Relaxed structures from a DFT study of the Σ11 (995)/(-3 -3 13)[1-10] asymmetric tilt grain boundary in fcc Cu

They can include metastable forms and reference structures, such as a clean host or a free molecule. Learned potentials proposed many of the starting structures, and made any amorphous part.

One form of the boundary (Cu108), relaxed in r2SCAN:
108
Lattice="2.5284 0 0 -1.2642 17.2875 -0.0184 0 -8.5448 28.5341" pbc="T T T"
Cu -0.632 8.644 0
Cu 1.896 1.076 0.129
Cu 0.632 3.225 0.412
Cu 0.632 10.744 0.804
Cu 1.896 5.325 0.944
Cu -0.632 12.851 1.466
Cu 0.632 7.356 1.687
Cu 0.632 15.069 1.818
Cu 0.632 -0.048 2.092
Cu 1.896 2.071 2.364
Cu -0.632 9.479 2.484
Cu 0.632 4.106 2.709
Cu 0.632 11.64 3.36
Cu 1.896 6.009 3.453
Cu -0.632 13.97 3.712
Cu 1.896 -1.031 4.048
Cu 0.632 7.99 4.053
Cu 0.632 1.203 4.325
Cu 1.896 3.464 4.717
Cu -0.632 9.968 4.922
Cu 0.632 5.666 5.581
Cu -0.632 12.354 5.574
Cu 0.632 14.584 5.85
Cu 0.632 -0.49 6.216
Cu 1.896 1.636 6.432
Cu 0.632 8.188 6.386
Cu 0.632 10.612 6.993
Cu 1.896 4.02 7.085
Cu -0.632 6.456 7.663
Cu 0.632 12.981 7.716
Cu 0.632 -2.105 7.992
Cu -0.632 8.892 8.404
Cu 0.632 2.251 8.452
Cu 1.896 0.061 8.554
Cu 0.632 4.803 9.083
Cu -0.632 11.25 9.087
Cu 0.632 7.199 9.751
Cu -0.632 13.586 9.815
Cu 0.632 -1.309 10.334
Cu 1.896 3.1 10.355
Cu 0.632 9.565 10.486
Cu 0.632 1.056 10.868
Cu -0.632 5.546 11.141
Cu 0.632 11.921 11.191
Cu 1.896 -2.947 11.831
Cu -0.632 7.89 11.874
Cu 0.632 3.772 12.297
Cu 1.896 -0.547 12.416
Cu -0.632 10.243 12.584
Cu 1.896 1.822 13.086
Cu -0.632 12.645 13.24
Cu 0.632 6.214 13.265
Cu 0.632 -2.23 13.878
Cu 0.632 8.559 14.001
Cu 1.896 4.356 14.262
Cu 0.632 0.153 14.524
Cu 0.632 10.942 14.647
Cu 1.896 -3.932 15.285
Cu 0.632 2.498 15.26
Cu -0.632 6.891 15.439
Cu 1.896 -1.531 15.941
Cu -0.632 9.259 16.109
Cu 0.632 4.94 16.228
Cu 1.896 0.822 16.651
Cu -0.632 11.66 16.694
Cu 0.632 -3.209 17.334
Cu 1.896 3.166 17.384
Cu 0.632 7.656 17.657
Cu 0.632 -0.853 18.039
Cu -0.632 5.613 18.17
Cu 0.632 10.021 18.191
Cu 1.896 -4.873 18.71
Cu 0.632 1.513 18.774
Cu 1.896 -2.538 19.438
Cu 0.632 3.909 19.442
Cu -0.632 8.651 19.971
Cu 1.896 -0.179 20.121
Cu 0.632 6.461 20.073
Cu 0.632 10.817 20.533
Cu 0.632 -4.269 20.809
Cu 1.896 2.257 20.862
Cu -0.632 4.692 21.44
Cu 0.632 -1.9 21.532
Cu 0.632 0.524 22.139
Cu -0.632 7.076 22.093
Cu 0.632 9.202 22.309
Cu 0.632 -5.872 22.675
Cu 0.632 3.046 22.944
Cu 1.896 -3.642 22.951
Cu 1.896 -1.256 23.603
Cu -0.632 5.248 23.808
Cu 0.632 7.509 24.2
Cu 0.632 0.722 24.472
Cu -0.632 9.743 24.477
Cu 1.896 -5.258 24.813
Cu -0.632 2.703 25.072
Cu 0.632 -2.928 25.165
Cu 0.632 4.606 25.816
Cu 1.896 -0.766 26.041
Cu -0.632 6.641 26.161
Cu 0.632 8.761 26.433
Cu 0.632 -6.357 26.707
Cu 0.632 1.356 26.838
Cu 1.896 -4.138 27.059
Cu -0.632 3.387 27.581
Cu 0.632 -2.032 27.721
Cu 0.632 5.487 28.113
Cu -0.632 7.636 28.396
